Relaxed surfaces of AgSbO3 (Cmcm)

Miller indices refer to the conventional cell with roughly a = 3.1 Å, b = 10.6 Å, c = 7.3 Å. A slab's termination, or an adsorbate's site, needn't be the most stable one. Unless it was free, the lattice is the bulk crystal's, which may come from another functional.

A (130) slab (10 Ag, 30 O and 10 Sb atoms), relaxed in r2SCAN with the first 14 atoms held:
50
Lattice="7.1671 0 0 0 7.4761 0 0 0 24.8053" pbc="T T F"
O 3.87 5.607 10.48
Ag 6.392 5.607 10.587
Ag 5.589 1.869 11.879
O 3.402 0.358 12.043
O 0.943 1.869 11.986
O 3.402 3.38 12.043
Sb 1.455 0 12.403
Sb 1.455 3.738 12.403
O 6.675 4.096 12.762
O 1.966 5.607 12.819
O 6.675 7.118 12.762
Ag 4.487 5.607 12.927
Ag 3.685 1.869 14.218
O 6.206 1.869 14.325
O 4.855 1.869 7.079
O 5.452 5.607 7.166
Ag 1.824 1.869 7.418
O 0.047 0.209 7.603
O 0.047 3.529 7.603
Sb 5.329 0.04 7.756
Sb 5.329 3.698 7.756
Ag 1.016 5.607 7.991
O 3.353 4.009 8.075
O 3.353 7.205 8.075
Ag 0.222 1.869 9.647
O 5.311 0.272 9.736
O 2.898 1.869 9.663
O 5.311 3.466 9.736
Sb 3.334 3.747 10.055
Sb 3.334 7.467 10.055
O 1.401 4.106 10.435
O 1.401 7.108 10.435
O 1.509 0.368 14.37
O 1.509 3.37 14.37
Sb 6.742 0.009 14.75
Sb 6.742 3.729 14.75
O 4.766 4.01 15.069
O 0.011 5.607 15.142
O 4.766 7.204 15.069
Ag 2.687 5.607 15.158
O 6.724 0.271 16.731
O 6.724 3.467 16.731
Ag 1.893 1.869 16.814
Sb 4.747 3.778 17.05
Sb 4.747 7.436 17.05
O 2.862 3.947 17.202
O 2.862 7.267 17.202
Ag 1.085 5.607 17.387
O 4.625 1.869 17.64
O 5.221 5.607 17.726
